Relaxed structures from a DFT study of Ga on Si's site at the Frank partial of interstitial type in Si (Fd-3m)

They can include metastable forms and reference structures, such as a clean host or a free molecule. Learned potentials proposed many of the starting structures, and made any amorphous part.

The defect in the dipole's cell (GaSi623, net moment 1 μB), relaxed in r2SCAN:
624
Lattice="20.0514 -20.3168 -0.0005 20.2121 20.3168 -0.0013 0 0 15.3992" pbc="T T T"
Si 25.358 -12.393 0.019
Si 18.648 -9.759 0.018
Si 14.119 -9.16 0.004
Si 20.897 -9.012 0.038
Si 14.136 -6.769 0.042
Si 25.564 6.794 0.039
Si 18.799 9.019 0.037
Si 25.579 9.185 0.001
Si 21.046 9.771 0.016
Si 14.335 12.398 0.021
Si 25.373 -10.049 0.056
Si 27.658 -9.521 0.099
Si 27.653 -7.139 0.114
Si 20.922 -6.662 0.076
Si 29.918 -6.559 0.126
Si 23.201 -5.976 0.095
Si 16.371 -5.897 0.066
Si 23.25 -3.603 0.131
Si 16.386 -3.517 0.116
Si 11.8 -2.812 0.119
Si 18.666 -2.737 0.124
Si 21.044 2.75 0.122
Si 27.928 2.895 0.104
Si 23.323 3.532 0.11
Si 16.454 3.603 0.136
Si 23.332 5.913 0.062
Si 16.496 5.979 0.097
Si 9.777 6.561 0.13
Si 18.775 6.668 0.076
Si 12.041 7.141 0.117
Si 12.038 9.522 0.1
Si 14.322 10.054 0.057
Si 29.934 -4.162 0.177
Si 25.535 -2.895 0.152
Si 25.554 -0.489 0.223
Si 18.718 -0.365 0.187
Si 20.997 0.378 0.183
Si 14.167 2.894 0.165
Si 9.757 4.164 0.175
Si 14.176 0.473 0.277
Si 11.914 -0.295 0.425
Ga 27.87 0.383 0.477
Si 8.297 -1.338 1.473
Si 31.375 1.36 1.494
Si 6.009 -1.135 1.599
Si 33.663 1.15 1.617
Si 35.831 -1.949 1.745
Si 33.719 -1.113 1.675
Si 5.95 1.126 1.657
Si 3.84 1.957 1.741
Si 37.804 1.981 1.737
Si 22.082 18.35 1.734
Si 19.739 -19.146 1.753
Si 17.559 -15.994 1.839
Si 6.385 -4.765 1.841
Si 8.503 -3.633 1.84
Si 31.188 3.664 1.835
Si 33.307 4.788 1.843
Si 22.128 16.009 1.836
Si 19.934 19.159 1.753
Si 24.116 -16.061 1.87
Si 19.754 -15.203 1.856
Si 26.442 -13.252 1.943
Si 13.081 -13.202 1.869
Si 19.753 -12.872 1.898
Si 15.264 -12.229 1.89
Si 21.988 -12.144 1.919
Si 15.274 -9.871 1.926
Si 10.809 -9.569 1.892
Si 17.503 -9.016 1.946
Si 10.856 -7.191 1.888
Si 33.33 -4.736 1.904
Si 35.624 -4.25 1.872
Si 6.361 4.74 1.898
Si 28.839 7.224 1.888
Si 22.195 9.032 1.944
Si 28.886 9.6 1.892
Si 24.422 9.893 1.923
Si 17.705 12.153 1.919
Si 24.43 12.25 1.886
Si 19.938 12.883 1.897
Si 26.613 13.226 1.866
Si 13.251 13.255 1.946
Si 19.934 15.215 1.855
Si 28.74 -10.441 2.028
Si 22.011 -9.809 1.96
Si 24.287 -9.182 1.983
Si 31 -7.496 2.037
Si 24.31 -6.819 2.017
Si 17.521 -6.654 1.987
Si 26.591 -6.199 2.042
Si 12.979 -6.03 1.971
Si 19.785 -5.88 2.004
Si 12.969 -3.594 2.034
Si 19.821 -3.515 2.044
Si 15.23 -2.736 2.047
Si 24.491 2.75 2.034
Si 19.888 3.529 2.043
Si 26.743 3.637 2.021
Si 19.918 5.893 2.003
Si 26.716 6.064 1.976
Si 13.108 6.206 2.045
Si 22.18 6.67 1.983
Si 15.388 6.826 2.019
Si 8.694 7.496 2.039
Si 15.41 9.189 1.984
Si 17.685 9.818 1.959
Si 10.955 10.442 2.028
Si 26.633 -3.792 2.073
Si 22.112 -2.786 2.058
Si 22.152 -0.408 2.108
Si 24.435 0.348 2.136
Si 17.575 0.422 2.118
Si 17.599 2.798 2.063
Si 10.792 3.156 2.135
Si 13.071 3.799 2.08
Si 28.916 -3.155 2.152
Si 15.307 -0.34 2.174
Si 10.876 0.718 2.425
Si 28.86 -0.731 2.455
Si 8.823 -0.068 3.335
Si 30.882 0.073 3.368
Si 5.03 -1.925 3.546
Si 32.551 -1.587 3.612
Si 2.875 -1.157 3.65
Si 7.149 1.597 3.577
Si 34.649 1.942 3.56
Si 20.753 -18.342 3.683
Si 36.833 -1.143 3.669
Si 2.84 1.156 3.665
Si 36.803 1.171 3.653
Si 18.921 18.354 3.683
Si 20.829 -16 3.777
Si 23.046 -15.263 3.798
Si 16.466 -15.227 3.77
Si 16.431 -12.905 3.81
Si 23.078 -12.949 3.841
Si 18.643 -12.098 3.827
Si 11.955 -10.229 3.818
Si 9.707 -6.537 3.803
Si 5.18 -4.214 3.756
Si 9.727 -4.147 3.788
Si 32.25 -3.875 3.826
Si 7.444 3.881 3.82
Si 29.966 4.171 3.785
Si 34.51 4.233 3.758
Si 29.988 6.562 3.801
Si 32.122 7.723 3.797
Si 27.739 10.256 3.817
Si 21.05 12.112 3.825
Si 27.784 12.619 3.796
Si 23.262 12.922 3.808
Si 16.614 12.957 3.842
Si 23.224 15.244 3.767
Si 16.644 15.27 3.8
Si 18.859 16.012 3.776
Si 25.357 -12.392 3.869
Si 25.373 -10.049 3.906
Si 18.65 -9.757 3.868
Si 27.658 -9.52 3.949
Si 14.117 -9.163 3.854
Si 20.899 -9.009 3.887
Si 14.135 -6.771 3.892
Si 20.925 -6.658 3.926
Si 23.204 -5.969 3.945
Si 16.37 -5.898 3.915
Si 23.331 5.912 3.91
Si 16.496 5.979 3.946
Si 18.775 6.668 3.925
Si 25.56 6.801 3.893
Si 18.798 9.019 3.887
Si 25.577 9.19 3.854
Si 12.038 9.523 3.95
Si 21.046 9.771 3.866
Si 14.322 10.054 3.907
Si 14.336 12.397 3.871
Si 27.656 -7.138 3.964
Si 29.923 -6.566 3.983
Si 29.94 -4.175 4.03
Si 23.251 -3.593 3.982
Si 16.386 -3.518 3.965
Si 25.538 -2.884 4.005
Si 11.8 -2.812 3.969
Si 18.666 -2.738 3.972
Si 18.72 -0.366 4.033
Si 21 0.377 4.026
Si 21.045 2.75 3.969
Si 27.899 2.828 3.958
Si 14.167 2.893 4.014
Si 23.326 3.528 3.952
Si 16.454 3.603 3.985
Si 9.757 4.164 4.025
Si 9.777 6.56 3.979
Si 12.041 7.141 3.966
Si 25.541 -0.461 4.106
Si 14.176 0.472 4.126
Si 11.914 -0.295 4.274
Si 27.807 0.3 4.282
Si 8.294 -1.338 5.323
Si 31.405 1.357 5.337
Si 6.006 -1.135 5.45
Si 33.748 -1.112 5.535
Si 5.947 1.126 5.508
Si 33.687 1.15 5.47
Si 19.742 -19.146 5.605
Si 35.853 -1.949 5.603
Si 3.836 1.956 5.593
Si 37.808 1.981 5.589
Si 22.08 18.351 5.585
Si 19.932 19.16 5.605
Si 24.116 -16.061 5.72
Si 17.56 -15.994 5.689
Si 19.754 -15.203 5.707
Si 13.081 -13.205 5.718
Si 19.754 -12.871 5.748
Si 15.264 -12.23 5.739
Si 10.808 -9.572 5.741
Si 10.856 -7.193 5.737
Si 6.384 -4.764 5.691
Si 35.627 -4.249 5.723
Si 8.502 -3.633 5.69
Si 31.191 3.655 5.686
Si 6.36 4.739 5.748
Si 33.308 4.786 5.692
Si 28.839 7.216 5.735
Si 28.886 9.595 5.739
Si 24.428 12.252 5.738
Si 19.938 12.884 5.747
Si 26.612 13.228 5.716
Si 19.935 15.215 5.705
Si 22.128 16.01 5.686
Si 26.441 -13.252 5.793
Si 21.988 -12.144 5.769
Si 15.274 -9.872 5.775
Si 22.011 -9.808 5.809
Si 24.287 -9.182 5.833
Si 17.502 -9.017 5.796
Si 17.52 -6.655 5.836
Si 12.978 -6.031 5.82
Si 33.332 -4.735 5.751
Si 26.718 6.05 5.816
Si 22.179 6.668 5.832
Si 22.194 9.031 5.793
Si 15.41 9.188 5.834
Si 17.685 9.817 5.809
Si 24.42 9.895 5.775
Si 17.705 12.153 5.769
Si 13.253 13.256 5.796
Si 28.74 -10.442 5.877
Si 31.003 -7.5 5.89
Si 24.31 -6.818 5.866
Si 26.59 -6.2 5.891
Si 19.783 -5.881 5.854
Si 26.627 -3.792 5.924
Si 12.969 -3.594 5.884
Si 19.817 -3.517 5.894
Si 22.105 -2.787 5.909
Si 15.23 -2.736 5.897
Si 24.473 2.75 5.889
Si 17.599 2.798 5.912
Si 19.888 3.528 5.891
Si 26.733 3.611 5.875
Si 13.071 3.798 5.93
Si 19.917 5.892 5.852
Si 13.108 6.205 5.894
Si 15.389 6.825 5.868
Si 8.694 7.496 5.889
Si 10.956 10.439 5.88
Si 28.905 -3.148 5.982
Si 22.133 -0.41 5.961
Si 15.307 -0.341 6.022
Si 17.576 0.421 5.966
Si 24.401 0.353 6.003
Si 10.792 3.155 5.984
Si 28.817 -0.706 6.283
Si 10.876 0.718 6.274
Si 8.823 -0.067 7.184
Si 30.864 0.082 7.193
Si 5.027 -1.924 7.397
Si 32.534 -1.585 7.446
Si 7.15 1.597 7.426
Si 34.657 1.944 7.415
Si 20.748 -18.343 7.539
Si 2.87 -1.157 7.503
Si 36.843 -1.142 7.528
Si 2.836 1.155 7.519
Si 36.809 1.172 7.507
Si 18.928 18.354 7.539
Si 20.829 -16.001 7.627
Si 23.046 -15.263 7.648
Si 16.466 -15.226 7.62
Si 5.179 -4.213 7.606
Si 9.727 -4.148 7.637
Si 29.966 4.169 7.634
Si 34.51 4.234 7.609
Si 29.986 6.56 7.65
Si 32.121 7.722 7.646
Si 27.784 12.617 7.644
Si 23.223 15.246 7.617
Si 16.645 15.27 7.65
Si 18.86 16.011 7.627
Si 16.431 -12.904 7.66
Si 23.077 -12.949 7.691
Si 25.357 -12.393 7.719
Si 18.643 -12.098 7.677
Si 11.955 -10.231 7.667
Si 18.649 -9.757 7.717
Si 14.116 -9.164 7.703
Si 20.898 -9.009 7.737
Si 14.135 -6.772 7.741
Si 9.707 -6.538 7.652
Si 32.249 -3.873 7.67
Si 7.444 3.881 7.669
Si 25.563 6.79 7.738
Si 18.798 9.019 7.737
Si 25.579 9.183 7.7
Si 21.046 9.77 7.715
Si 27.739 10.252 7.665
Si 21.049 12.112 7.676
Si 14.337 12.397 7.721
Si 23.26 12.925 7.657
Si 16.616 12.956 7.692
Si 25.373 -10.05 7.755
Si 27.658 -9.521 7.798
Si 27.655 -7.139 7.812
Si 20.924 -6.658 7.775
Si 29.919 -6.559 7.826
Si 23.203 -5.97 7.794
Si 16.37 -5.898 7.765
Si 23.246 -3.594 7.832
Si 16.384 -3.518 7.815
Si 11.8 -2.812 7.819
Si 18.663 -2.738 7.823
Si 21.039 2.75 7.821
Si 27.894 2.829 7.814
Si 23.317 3.531 7.808
Si 16.454 3.603 7.835
Si 23.329 5.912 7.761
Si 16.496 5.979 7.796
Si 9.777 6.559 7.829
Si 18.775 6.668 7.775
Si 12.042 7.138 7.816
Si 12.04 9.518 7.799
Si 14.323 10.053 7.757
Si 29.936 -4.161 7.87
Si 25.532 -2.885 7.856
Si 18.713 -0.366 7.884
Si 20.989 0.378 7.879
Si 14.167 2.893 7.864
Si 9.757 4.163 7.875
Si 25.519 -0.462 7.962
Si 14.176 0.472 7.975
Si 11.914 -0.296 8.123
Si 27.775 0.309 8.123
Si 8.296 -1.338 9.171
Si 31.386 1.358 9.176
Si 6.008 -1.135 9.299
Si 33.671 1.151 9.314
Si 33.727 -1.111 9.377
Si 5.95 1.126 9.357
Si 3.839 1.956 9.442
Si 22.079 18.351 9.44
Si 19.735 -19.146 9.462
Si 17.559 -15.995 9.54
Si 6.384 -4.764 9.54
Si 8.503 -3.633 9.539
Si 35.836 -1.946 9.451
Si 37.797 1.98 9.45
Si 31.188 3.655 9.537
Si 33.306 4.787 9.541
Si 22.128 16.01 9.537
Si 19.93 19.159 9.463
Si 24.116 -16.061 9.57
Si 19.754 -15.203 9.557
Si 26.441 -13.253 9.643
Si 13.08 -13.204 9.568
Si 19.753 -12.872 9.598
Si 15.263 -12.23 9.588
Si 21.988 -12.145 9.619
Si 15.273 -9.873 9.625
Si 10.808 -9.572 9.59
Si 17.502 -9.017 9.645
Si 10.856 -7.193 9.587
Si 33.331 -4.734 9.597
Si 35.625 -4.248 9.571
Si 6.361 4.739 9.597
Si 28.838 7.215 9.585
Si 22.194 9.032 9.643
Si 28.886 9.595 9.588
Si 24.42 9.895 9.62
Si 17.705 12.153 9.62
Si 24.429 12.251 9.584
Si 19.938 12.883 9.598
Si 26.612 13.227 9.564
Si 13.252 13.256 9.644
Si 19.935 15.215 9.556
Si 28.74 -10.443 9.726
Si 22.01 -9.809 9.659
Si 24.286 -9.183 9.682
Si 31.003 -7.503 9.731
Si 24.308 -6.82 9.716
Si 17.52 -6.656 9.686
Si 26.589 -6.203 9.74
Si 12.978 -6.031 9.669
Si 19.782 -5.882 9.704
Si 12.968 -3.594 9.733
Si 19.815 -3.518 9.744
Si 15.229 -2.736 9.747
Si 24.469 2.75 9.742
Si 19.886 3.529 9.743
Si 26.728 3.611 9.73
Si 19.917 5.893 9.702
Si 26.717 6.051 9.667
Si 13.109 6.205 9.745
Si 22.178 6.669 9.683
Si 15.389 6.825 9.719
Si 8.694 7.495 9.738
Si 15.41 9.188 9.684
Si 17.685 9.817 9.66
Si 10.956 10.437 9.725
Si 26.624 -3.795 9.772
Si 28.902 -3.153 9.828
Si 22.103 -2.788 9.76
Si 22.123 -0.411 9.813
Si 17.572 0.422 9.817
Si 17.598 2.798 9.763
Si 10.792 3.155 9.834
Si 13.072 3.798 9.78
Si 15.305 -0.341 9.873
Si 24.388 0.353 9.857
Si 28.811 -0.71 10.11
Si 10.877 0.718 10.124
Si 8.824 -0.068 11.034
Si 30.847 0.088 11.036
Si 5.032 -1.925 11.246
Si 32.516 -1.584 11.294
Si 7.151 1.597 11.276
Si 34.619 1.939 11.275
Si 20.754 -18.342 11.387
Si 2.877 -1.158 11.352
Si 36.82 -1.144 11.382
Si 2.841 1.155 11.367
Si 36.78 1.171 11.364
Si 18.911 18.355 11.392
Si 20.829 -16 11.477
Si 23.046 -15.263 11.498
Si 16.464 -15.228 11.469
Si 16.429 -12.906 11.51
Si 23.077 -12.95 11.541
Si 18.642 -12.099 11.526
Si 11.955 -10.229 11.517
Si 9.707 -6.537 11.501
Si 5.18 -4.215 11.456
Si 9.727 -4.148 11.487
Si 32.248 -3.876 11.518
Si 7.444 3.881 11.519
Si 29.965 4.172 11.484
Si 34.507 4.233 11.459
Si 29.987 6.563 11.5
Si 32.122 7.724 11.495
Si 25.577 9.19 11.546
Si 27.739 10.256 11.513
Si 21.05 12.111 11.525
Si 27.784 12.619 11.493
Si 23.262 12.922 11.507
Si 16.613 12.957 11.542
Si 23.224 15.243 11.467
Si 16.642 15.272 11.499
Si 18.857 16.012 11.477
Si 25.357 -12.394 11.568
Si 25.372 -10.052 11.604
Si 18.648 -9.758 11.567
Si 27.656 -9.525 11.647
Si 14.116 -9.163 11.553
Si 20.897 -9.01 11.587
Si 14.135 -6.771 11.591
Si 20.923 -6.66 11.625
Si 23.202 -5.973 11.644
Si 16.369 -5.898 11.615
Si 23.329 5.913 11.611
Si 16.496 5.979 11.647
Si 18.775 6.668 11.625
Si 25.558 6.801 11.584
Si 18.799 9.019 11.587
Si 12.038 9.522 11.649
Si 21.046 9.771 11.566
Si 14.322 10.054 11.606
Si 14.335 12.397 11.57
Si 27.654 -7.145 11.66
Si 29.92 -6.575 11.667
Si 29.939 -4.186 11.706
Si 23.245 -3.597 11.682
Si 16.384 -3.518 11.665
Si 25.532 -2.89 11.706
Si 11.8 -2.812 11.669
Si 18.663 -2.738 11.674
Si 18.71 -0.366 11.735
Si 20.985 0.378 11.731
Si 21.04 2.751 11.672
Si 27.891 2.835 11.67
Si 14.167 2.894 11.714
Si 23.32 3.531 11.664
Si 16.453 3.603 11.686
Si 9.757 4.163 11.725
Si 9.777 6.56 11.679
Si 12.041 7.14 11.666
Si 25.509 -0.468 11.807
Si 14.176 0.473 11.826
Si 11.915 -0.295 11.974
Si 27.767 0.304 11.955
Si 8.298 -1.338 13.022
Si 31.326 1.352 13.038
Si 6.01 -1.135 13.149
Si 33.692 -1.112 13.237
Si 5.951 1.126 13.207
Si 33.626 1.15 13.181
Si 19.738 -19.147 13.305
Si 35.811 -1.944 13.308
Si 3.841 1.957 13.292
Si 37.801 1.98 13.29
Si 22.082 18.35 13.285
Si 19.934 19.159 13.306
Si 24.117 -16.061 13.42
Si 17.558 -15.995 13.389
Si 19.753 -15.203 13.406
Si 13.079 -13.203 13.418
Si 19.752 -12.872 13.448
Si 15.263 -12.229 13.438
Si 10.809 -9.569 13.44
Si 10.856 -7.191 13.436
Si 6.385 -4.765 13.39
Si 33.328 -4.736 13.446
Si 35.621 -4.248 13.421
Si 8.503 -3.633 13.389
Si 31.183 3.663 13.391
Si 6.361 4.74 13.447
Si 33.305 4.787 13.39
Si 28.839 7.223 13.433
Si 28.886 9.6 13.437
Si 24.43 12.249 13.436
Si 19.938 12.883 13.447
Si 26.613 13.226 13.415
Si 19.934 15.215 13.405
Si 22.128 16.008 13.386
Si 26.441 -13.252 13.493
Si 21.988 -12.145 13.468
Si 15.273 -9.872 13.475
Si 22.01 -9.809 13.509
Si 24.286 -9.184 13.531
Si 17.502 -9.017 13.495
Si 17.52 -6.655 13.536
Si 12.978 -6.03 13.519
Si 26.714 6.065 13.507
Si 22.18 6.67 13.533
Si 22.195 9.032 13.493
Si 15.41 9.189 13.534
Si 17.685 9.817 13.509
Si 24.422 9.893 13.472
Si 17.705 12.153 13.469
Si 13.25 13.255 13.494
Si 28.74 -10.442 13.577
Si 30.999 -7.497 13.586
Si 24.308 -6.821 13.565
Si 26.591 -6.208 13.587
Si 19.783 -5.882 13.554
Si 26.629 -3.801 13.62
Si 12.969 -3.594 13.584
Si 19.817 -3.518 13.594
Si 22.106 -2.788 13.611
Si 15.23 -2.736 13.597
Si 24.482 2.75 13.594
Si 17.599 2.798 13.613
Si 19.887 3.529 13.594
Si 26.736 3.639 13.584
Si 13.071 3.799 13.63
Si 19.918 5.893 13.553
Si 13.108 6.206 13.594
Si 15.388 6.825 13.569
Si 8.694 7.495 13.589
Si 10.955 10.441 13.578
Si 28.922 -3.177 13.658
Si 22.128 -0.41 13.659
Si 15.307 -0.34 13.724
Si 24.395 0.348 13.714
Si 17.575 0.422 13.67
Si 10.792 3.156 13.684
Si 28.799 -0.773 13.886
Si 10.877 0.718 13.974
Si 8.825 -0.068 14.884
Si 30.797 0.08 14.919
Si 5.032 -1.925 15.095
Si 7.152 1.597 15.126
Si 34.635 1.943 15.111
Si 20.753 -18.342 15.233
Si 32.49 -1.591 15.161
Si 2.876 -1.158 15.199
Si 36.831 -1.143 15.221
Si 2.84 1.155 15.215
Si 36.792 1.171 15.203
Si 18.919 18.353 15.234
Si 20.829 -16 15.326
Si 23.047 -15.262 15.347
Si 16.464 -15.227 15.319
Si 5.18 -4.214 15.306
Si 9.727 -4.148 15.337
Si 29.97 4.212 15.335
Si 34.506 4.235 15.307
Si 32.127 7.734 15.346
Si 27.784 12.617 15.344
Si 23.224 15.243 15.316
Si 16.642 15.27 15.348
Si 18.857 16.011 15.326
Si 16.429 -12.905 15.359
Si 23.078 -12.949 15.391
Si 18.642 -12.099 15.376
Si 11.958 -10.222 15.367
Si 9.707 -6.538 15.352
Si 32.249 -3.886 15.372
Si 7.444 3.882 15.369
Si 29.996 6.587 15.351
Si 27.74 10.254 15.365
Si 21.05 12.112 15.375
Si 23.262 12.922 15.357
Si 16.614 12.957 15.391
